Relaxed structures from a DFT study of Al on Ge's site next to interstitial H in GeO2 (P42/mnm)

They can include metastable forms, forms that only their symmetry keeps from distorting, and reference structures, such as a clean host or a free molecule. Many lattices were held, and may come from another functional. Learned potentials proposed many of the starting structures, and made any amorphous part.

The perfect crystal (GeO2), relaxed in r2SCAN with the lattice held:
{"group": "P4_2/mnm", "cell": {"a": 4.412, "c": 2.87}, "sites": [["Ge", "2b", 0, 0, 0.5], ["O", "4g", 0.1942, 0.8058, 0]]}
